Relaxed structures: amorphous Al66Mg25P9 oxide

A learned potential made each cell by melting and quenching, and DFT then relaxed it at 0 K.

A cell of the glass, with its volume free (Al26Mg10O59P4), relaxed in r2SCAN+rVV10:
99
Lattice="10.4289 0 0 0 10.4289 0 0 0 10.4289" pbc="T T T"
O 4.846 0.565 0.028
O 7.077 9.41 0.039
Al 1.493 3.145 0.136
O 7.444 4.771 0.142
O 2.004 6.853 0.154
Mg 4.036 2.283 0.251
O 9.975 5.988 0.516
Al 3.848 9.631 0.495
P 0.546 7.15 0.655
Al 3.192 5.726 0.937
O 10.113 0.369 1.049
O 2.249 1.923 1.177
O 1.908 4.506 1.248
O 6.731 7.262 1.18
O 5.498 3.095 1.423
Mg 8.108 5.673 1.69
O 0.71 7.533 2.129
O 3.539 9.71 2.178
O 3.823 6.458 2.334
Al 9.841 0.02 2.77
Mg 7.247 8.331 2.762
Al 1.802 1.693 2.895
O 7.892 3.954 2.922
Al 1.252 4.496 2.862
Al 6.236 3.402 2.965
O 6.454 10.134 2.992
O 9.145 8.949 3.139
O 0.462 2.934 3.195
O 8.195 6.683 3.284
Mg 2.174 8.923 3.324
O 1.056 0.185 3.361
O 8.557 1.15 3.411
Mg 4.463 0.357 3.489
O 10.338 5.39 3.489
Al 9.892 7.318 3.701
O 3.281 2.061 3.848
Al 9.384 3.888 3.835
Al 4.74 6.223 3.758
P 7.177 0.701 3.905
O 6.169 1.881 3.895
O 5.159 4.434 4.006
O 2.49 4.721 4.064
O 5.793 7.596 4.194
O 1.226 7.675 4.526
Al 3.679 3.566 4.724
O 3.697 9.624 4.927
Al 2.097 6.245 4.95
Mg 7.496 7.03 5.059
O 3.771 6.648 5.203
O 7.224 0.149 5.312
O 9.289 7.512 5.426
O 8.996 3.835 5.556
Al 4.614 8.193 5.666
O 1.168 5.396 6.145
Al 7.439 4.184 6.416
O 6.985 5.815 6.421
O 3.552 3.416 6.53
Al 10.221 8.392 6.542
Al 2.737 9.882 6.473
O 6.454 2.792 6.56
O 6.272 8.375 6.64
O 0.946 9.809 6.558
O 0.733 2.205 6.892
Al 7.303 9.834 6.893
Al 9.74 3.268 7.112
O 3.536 8.505 7.134
O 3.254 0.929 7.236
O 8.998 9.529 7.238
Al 10.196 0.554 7.344
Mg 4.956 1.866 7.271
O 8.846 1.695 7.361
Al 2.35 2.401 7.455
P 0.988 5.802 7.596
Al 6.275 6.848 7.632
O 0.386 7.198 7.729
O 6.429 0.518 8.011
O 8.202 3.912 8.037
O 0.061 4.69 8.131
O 4.778 6.254 8.06
Al 7.319 2.304 8.16
O 2.304 5.769 8.318
Mg 3.923 4.586 8.352
Mg 3.368 7.505 8.758
O 5.586 2.929 9.034
O 0.121 0.572 9.079
O 2.569 2.999 9.133
O 7.053 7.36 9.118
Mg 9.124 4.664 9.654
Al 6.442 0.476 9.827
O 7.788 1.619 9.89
O 2.426 9.495 9.961
Al 9.495 1.473 10.233
O 4.872 8.238 10.194
O 10.2 3.063 10.315
O 4.31 4.888 10.336
P 6.427 8.02 10.341
O 10.413 8.321 10.287
Al 0.774 9.881 10.255
Al 5.907 4.077 10.418

A cell of the glass, with its volume free (Al27Mg10O58P3), relaxed in r2SCAN+rVV10:
98
Lattice="10.4049 0 0 0 10.4049 0 0 0 10.4049" pbc="T T T"
Mg 1.242 3.196 0.086
Al 6.265 0.31 0.338
O 8.586 1.997 0.347
O 0.012 4.701 0.532
Mg 8.945 8.519 0.476
O 5.07 9.432 0.546
Al 4.133 2.705 0.653
O 7.365 4.679 0.882
O 0.765 7.354 0.949
O 2.402 10.007 0.925
Al 9.901 0.999 1.122
O 5.413 1.545 1.306
O 7.583 9.981 1.255
O 2.61 3.097 1.442
O 10.167 9.741 1.438
Mg 8.944 3.629 1.518
Al 3.345 6.583 1.532
O 5.081 6.038 1.554
Al 1.23 8.837 1.82
Al 3.892 9.615 1.824
O 8.719 7.174 2.068
Al 6.225 4.826 2.231
O 10.247 2.195 2.307
O 4.826 3.684 2.293
Mg 0.338 5.947 2.337
O 3.076 8.1 2.275
O 2.273 5.56 2.414
Al 3.054 4.069 2.923
Al 5.757 2.254 2.988
Al 7.504 9.855 3.008
O 7.173 3.342 3.16
O 9.74 4.563 3.294
P 7.892 7.099 3.33
O 6.873 8.23 3.417
O 7.147 5.755 3.491
O 4.074 9.962 3.523
O 0.985 8.566 3.632
O 6.509 0.716 3.749
Al 0.252 3.02 3.775
O 1.94 3.232 4.106
O 8.865 9.975 4.052
O 4.502 2.106 4.306
Al 8.293 4.159 4.281
Mg 2.853 8.563 4.28
O 3.835 4.75 4.541
O 8.913 7.118 4.496
Al 4.977 0.469 4.672
Al 10.149 9.039 4.776
O 9.37 2.767 4.999
Al 3.38 3.081 5.326
Mg 8.493 1.021 5.385
O 0.322 0.309 5.518
Al 3.93 5.933 5.849
O 3.76 7.693 5.762
O 8.053 4.899 5.86
O 2.574 9.854 5.947
O 2.22 1.911 6.241
Al 9.061 6.424 6.189
P 1.589 0.548 6.349
O 5.095 0.05 6.368
O 10.019 8.136 6.354
O 7.087 2.179 6.52
O 2.422 5.484 6.741
O 5.453 5.762 6.695
O 4.361 3.304 6.764
Mg 6.197 3.94 6.761
O 7.876 10.066 6.769
Mg 9.017 3.478 6.911
O 10.333 5.152 6.908
Al 3.96 9.097 6.989
Al 6.525 0.672 7.27
O 7.898 7.23 7.296
Al 8.785 8.772 7.49
P 1.289 5.246 7.703
Al 6.211 6.955 7.662
O 1.183 0.39 7.833
O 5.32 8.384 7.935
O 9.245 1.929 8.083
Mg 3.473 3.159 8.381
O 1.565 3.938 8.491
O 7.756 4.029 8.619
O 3.159 9.529 8.587
Al 10.111 0.615 8.738
O 1.115 6.397 8.677
O 9.321 9.477 9.023
O 6.61 1.024 9.082
Al 7.907 2.341 9.176
O 6.244 6.267 9.307
Mg 4.278 8.35 9.571
Al 2.368 0.31 9.657
O 3.329 1.757 9.697
Al 7.743 5.428 9.756
O 8.92 6.725 9.789
O 4.603 3.949 9.853
O 0.673 1.2 10.116
Al 0.162 6.269 10.132
Al 4.912 5.599 10.211
O 3.518 6.669 10.163

A cell of the glass, with its volume free (Al26Mg10O59P4), relaxed in r2SCAN+rVV10:
99
Lattice="10.3556 0 0 0 10.3556 0 0 0 10.3556" pbc="T T T"
O 1.353 2.964 0.011
O 0.929 5.569 0.017
O 10.082 1.193 0.139
O 8.104 5.128 0.128
O 2.444 0.217 0.216
Al 0.291 7.432 0.299
Al 2.996 1.766 0.887
Al 4.928 3.688 0.889
O 3.544 4.943 0.881
O 0.301 9.02 1.079
O 7.342 0.89 1.168
Al 0.793 0.305 1.278
O 6.268 7.239 1.515
Mg 10.173 4.936 1.732
O 9.617 6.861 1.704
O 4.43 2.211 1.845
Al 7.951 7.287 2.019
O 5.923 4.573 2.059
O 2.293 7.296 2.096
O 1.879 1.449 2.211
Al 2.918 5.617 2.347
O 9.117 3.547 2.561
Al 7.388 0.179 2.768
O 10.141 0.531 2.911
O 1.527 4.738 2.864
Al 5.88 6.18 2.904
O 8.02 8.89 2.929
Mg 10.015 8.869 2.933
Mg 7.214 3.605 3.141
P 2.515 8.168 3.344
O 5.745 0.176 3.425
Al 9.591 2.128 3.388
O 7.712 6.065 3.374
O 3.923 8.639 3.351
O 1.582 9.345 3.447
Al 4.68 1.635 3.469
O 4.207 5.883 3.587
O 7.973 1.479 3.897
Al 1.58 0.93 3.953
O 5.546 2.905 4.184
O 3.302 1.185 4.423
O 0.65 2.514 4.411
O 6.119 7.683 4.416
Al 5.214 9.162 4.409
Al 1.152 4.186 4.475
O 2.179 7.218 4.573
O 9.688 8.007 4.663
Al 8.453 5.514 4.929
Al 7.857 8.149 4.929
O 10.237 5.343 4.982
O 7.611 4.052 5.142
Al 3.746 6.019 5.308
Al 0.529 6.978 5.36
O 2.52 4.658 5.542
Al 7.702 1.088 5.641
Al 6.071 3.452 5.716
O 7.531 9.709 5.732
O 1.473 0.373 5.811
O 4.526 9.732 5.897
O 7.936 6.731 6.085
Al 3.24 0.657 6.199
O 4.971 4.756 6.323
O 9.143 1.583 6.502
O 6.56 2.042 6.647
O 3.974 7.136 6.66
Al 3.402 3.96 6.942
Al 0.168 0.632 6.951
O 3.674 2.259 6.966
O 0.975 7.022 7.014
Mg 6.313 6.39 7.205
Al 4.569 8.713 7.414
O 9.792 9.511 7.561
O 6.223 8.3 7.813
Mg 8.075 2.546 7.923
Mg 7.82 9.393 7.868
O 3.405 10.182 7.938
O 7.639 4.529 8.116
Al 0.142 8.065 8.121
Mg 2.669 6.793 8.181
O 0.948 1.499 8.317
O 2.761 4.834 8.318
Mg 4.462 1.573 8.644
O 7.684 0.882 8.951
O 9.671 3.226 8.997
Mg 9.581 5.246 9.143
O 6.016 5.952 9.216
O 9.49 7.204 9.224
O 4.019 8.079 9.178
O 1.494 8.185 9.273
Al 2.822 9.355 9.417
P 0.307 2.193 9.524
P 6.981 4.799 9.515
O 5.434 0.466 9.92
O 6.184 3.542 9.913
Mg 5.853 7.778 9.95
O 3.705 2.844 9.964
Al 2.398 4.384 9.976
O 7.309 9.148 10.144
P 6.934 0.279 10.157

A cell of the glass, with its volume free (Al27Mg10O58P3), relaxed in r2SCAN+rVV10:
98
Lattice="10.5324 0 0 0 10.5324 0 0 0 10.5324" pbc="T T T"
O 9.757 9.312 0.214
O 5.138 7.619 0.387
Mg 2.193 0.029 0.5
Mg 3.406 6.598 0.466
P 9.677 0.257 0.564
Al 4.424 1.607 0.595
O 2.736 2.04 0.68
Al 7.974 6.661 0.848
Mg 6.568 3.88 1.049
O 8.271 0.619 1.071
O 9.635 6.339 1.062
Al 2.094 3.659 1.294
O 3.553 4.732 1.342
O 0.301 0.479 1.55
O 1.926 7.537 1.452
Al 0.539 6.578 1.929
Al 5.527 7.82 2.103
O 5.205 1.134 2.15
Al 7.086 1.093 2.288
O 0.975 4.953 2.313
O 7.202 7.25 2.299
O 2.776 9.996 2.522
O 7.145 2.81 2.603
O 6.045 5.089 2.583
Al 4.273 5.236 2.829
O 4.041 7.018 2.805
Mg 1.355 1.033 3.027
O 1.919 2.828 2.954
Al 2.57 8.19 3.008
O 5.506 9.227 3.079
Al 4.373 10.499 3.194
O 0.339 7.474 3.442
O 7.577 0.279 3.705
Al 7.14 6.077 3.745
Al 1.212 4.159 3.846
Al 6.133 3.479 3.919
O 4.421 3.951 4.027
O 8.953 6.008 4.037
P 9.748 7.271 4.491
Mg 7.033 8.999 4.498
O 8.939 8.495 4.657
O 2.293 5.223 4.767
O 2.4 8.462 4.767
O 3.871 0.27 4.888
O 0.934 0.678 4.899
O 7.018 4.619 4.896
O 6.413 7.187 4.867
O 0.052 3.532 4.957
O 5.978 2.101 5.134
Al 7.44 1.071 5.227
Al 2.245 10.11 5.388
Al 3.532 4.227 5.524
Mg 8.79 4.157 5.492
Al 10.492 1.937 5.731
O 8.728 2.065 5.777
O 10.467 6.822 5.787
Al 4.574 1.482 5.989
Mg 1.982 6.78 6.009
O 3.222 2.59 6.072
O 6.932 10.217 6.148
Mg 6.315 5.976 6.329
O 4.416 5.315 6.546
O 8.466 5.395 7.099
O 2.272 10.504 7.155
Al 10.114 6.093 7.399
O 1.488 8.114 7.399
O 0.27 2.044 7.472
O 1.143 5.284 7.514
Mg 2.246 2.123 7.734
O 4.976 1.145 7.759
Al 7.556 10.093 7.761
O 9.006 9.255 7.999
P 2.197 9.212 8.113
O 6.161 3.862 8.162
O 3.704 8.856 8.214
O 7.695 1.3 8.346
Al 4.612 4.946 8.273
O 6.143 6.278 8.381
O 3.319 3.586 8.508
Al 9.37 2.078 8.554
Al 6.185 2.202 8.681
Al 7.573 4.905 8.66
O 6.22 9.326 8.684
Al 4.711 10.174 8.74
Al 2.122 4.83 8.901
O 8.919 3.698 9.035
O 9.903 6.69 9.013
O 3.445 5.981 9.189
Al 6.129 7.709 9.444
Al 9.289 8.296 9.38
O 1.616 9.647 9.424
O 9.996 1.169 9.916
O 7.735 7.821 10.12
Mg 9.934 4.971 10.192
O 4.142 0.104 10.285
O 1.229 4.325 10.329
O 5.786 2.445 10.394
O 7.489 5.191 10.5

A cell of the glass, with its volume free (Al26Mg10O59P4), relaxed in r2SCAN+rVV10:
99
Lattice="10.3713 0 0 0 10.3713 0 0 0 10.3713" pbc="T T T"
O 6.221 2.789 0.066
O 0.188 2.331 0.231
O 3.46 3.334 0.153
O 5.001 8.352 0.288
Al 4.589 2.071 0.403
Mg 8.505 2.609 0.427
O 6.254 5.251 0.684
P 1.047 8.832 0.712
Al 3.599 7.276 0.848
O 0.262 7.546 0.909
O 8.374 0.61 1.065
O 2.474 5.867 1.368
O 7.707 7.505 1.392
O 2.491 8.704 1.381
O 0.347 9.941 1.567
Al 0.437 1.364 1.667
Al 6.079 8.163 1.749
O 4.754 0.964 1.752
O 8.151 3.724 2.027
Al 6.772 4.709 2.304
O 4.564 7.387 2.439
O 1.99 1.481 2.459
Al 1.123 5.821 2.486
Mg 3.153 10.353 2.462
O 9.739 5.704 2.62
O 6.647 9.478 2.734
Mg 8.674 9.822 2.702
O 5.327 3.845 2.769
O 9.751 2.001 2.913
Al 8.461 6.869 2.887
Al 9.627 3.895 3.02
O 1.118 4.088 3.041
Al 5.711 0.513 3.177
O 7.075 5.959 3.514
Al 1.94 2.691 3.691
O 1.734 6.954 3.668
Al 3.486 6.985 3.76
O 9.111 8.186 3.814
O 6.746 1.606 4.051
P 4.642 4.031 4.105
O 4.31 10.257 4.112
O 3.603 2.939 4.25
O 3.985 5.394 4.195
Al 8.523 1.882 4.413
O 8.975 0.175 4.573
O 9.121 3.613 4.666
Mg 0.544 8.064 4.728
O 1.637 9.714 4.824
O 5.658 3.988 5.269
O 3.622 7.806 5.319
O 1.369 2.28 5.355
Al 3.352 9.546 5.377
Mg 6.549 6.008 5.493
Al 8.487 9.089 5.458
Mg 6.191 2.053 5.886
O 7.171 7.891 5.873
Al 1.291 0.61 6.032
O 8.077 2.249 6.286
O 9.702 8.059 6.354
Al 9.114 3.891 6.452
Al 1.689 3.569 6.589
O 0.391 4.799 6.618
O 8.082 5.33 6.598
Al 3.36 6.54 6.626
O 2.969 4.755 6.666
O 2.934 0.214 6.76
O 5.06 6.231 6.887
O 7.775 10.083 6.952
O 0.071 0.229 7.186
O 4.845 2.266 7.2
Mg 4.804 4.22 7.155
Al 8.591 6.866 7.253
Al 8.93 1.164 7.431
O 1.911 7.177 7.406
Al 6.697 8.75 7.371
O 9.893 2.815 7.782
Al 3.545 1.415 7.917
O 5.072 8.944 7.932
O 2.088 2.45 7.992
Al 0.878 5.865 7.979
Mg 0.385 8.728 8.005
O 9.856 6.757 8.544
O 7.338 7.449 8.46
O 5.784 4.653 8.75
Mg 5.448 6.688 8.771
O 8.385 1.277 9.134
Al 0.732 2.967 9.076
O 1.33 4.687 9.269
O 4.108 0.809 9.506
Al 5.033 9.679 9.501
O 9.033 9.274 9.643
O 8.09 4.208 9.669
O 3.733 6.315 9.702
O 1.333 9.226 9.661
P 6.606 4.225 9.932
O 6.676 10.06 9.893
P 8.135 0.05 10.023
Mg 8.788 7.349 10.1
Al 2.824 4.896 10.271

A cell of the glass, with its volume free (Al26Mg10O59P4), relaxed in r2SCAN+rVV10:
99
Lattice="10.3658 0 0 0 10.3658 0 0 0 10.3658" pbc="T T T"
O 3.238 4.766 0.061
Al 9.462 5.355 0.308
O 2.01 9.554 0.535
Mg 3.856 10.365 0.615
Al 9.527 8.142 0.737
O 9.48 2.285 0.832
O 8.443 6.76 0.83
Mg 3.351 3.245 1.15
Al 2.665 7.953 1.254
O 5.419 6 1.393
O 9.262 9.692 1.503
O 1.586 2.453 1.701
O 0.028 4.869 1.712
O 4.147 8.752 1.738
Mg 7.866 0.767 1.825
O 3.933 1.514 1.815
O 0.646 7.804 1.789
Al 7.063 6.405 1.926
Al 0.034 3.165 2.074
O 2.826 6.502 2.353
O 6.139 0.02 2.464
O 6.778 2.553 2.605
Al 0.268 9.434 2.611
Al 4.296 5.642 2.785
O 6.997 7.95 2.786
Al 5.38 1.51 2.857
Mg 1.004 6.155 2.932
Al 5.409 8.875 2.903
Al 2.478 1.439 3.03
O 3.949 3.94 3.037
O 7.633 5.211 3.02
O 1.568 0.015 3.078
Al 7.889 3.538 3.532
O 9.719 3.213 3.718
O 8.407 0.897 3.845
O 9.804 8.792 4.036
O 5.283 6.19 4.098
Al 8.131 8.243 4.131
O 4.189 1.355 4.237
O 2.02 2.612 4.402
O 4.628 8.689 4.448
Al 3.753 3.081 4.602
O 1.265 5.007 4.906
Al 6.881 5.697 4.87
O 1.371 7.379 5.024
Al 0.524 3.304 5.126
O 7.359 3.985 5.125
O 8.141 6.883 5.148
P 8.031 0.463 5.241
O 7.342 9.422 5.185
Al 0.406 8.86 5.54
Al 4.704 7.292 5.56
Mg 3.76 10.029 5.571
O 4.857 3.515 5.827
P 1.778 6.151 5.833
O 1.71 9.986 5.761
O 6.976 1.378 5.898
O 3.306 6.065 5.976
O 9.27 0.327 6.114
Al 6.493 3.008 6.284
O 6.009 6.353 6.387
O 9.858 3.959 6.584
O 0.749 2.042 6.696
O 4.441 8.443 6.928
Mg 7.369 7.832 6.967
O 9.94 8.326 6.985
O 3.245 1.245 7.193
Al 1.649 0.46 7.274
Mg 4.896 4.909 7.293
O 1.19 6.093 7.251
P 10.204 2.91 7.635
O 6.715 3.898 7.726
O 3.498 3.626 8.047
Mg 9.158 9.994 7.975
O 7.307 9.567 8.103
O 8.97 2.223 8.249
O 8.317 6.493 8.157
Al 10.016 6.972 8.171
O 2.299 9.252 8.173
P 3.802 2.153 8.334
O 5.289 1.786 8.385
Al 3.889 8.592 8.564
Al 7.222 5.241 8.664
O 0.526 0.501 8.755
O 0.687 3.342 8.847
Al 6.265 0.292 8.971
Mg 1.886 4.938 9.016
O 5.597 5.853 9.008
Al 1.162 9.363 9.437
O 0.255 5.951 9.542
O 10.043 8.434 9.461
O 4.867 9.736 9.467
O 3.064 1.785 9.66
Al 8.272 2.555 9.896
O 3.37 7.389 9.885
O 8.143 4.343 9.998
O 7.224 1.196 10.187
Mg 1.022 1.811 10.204
Al 4.442 5.998 10.263
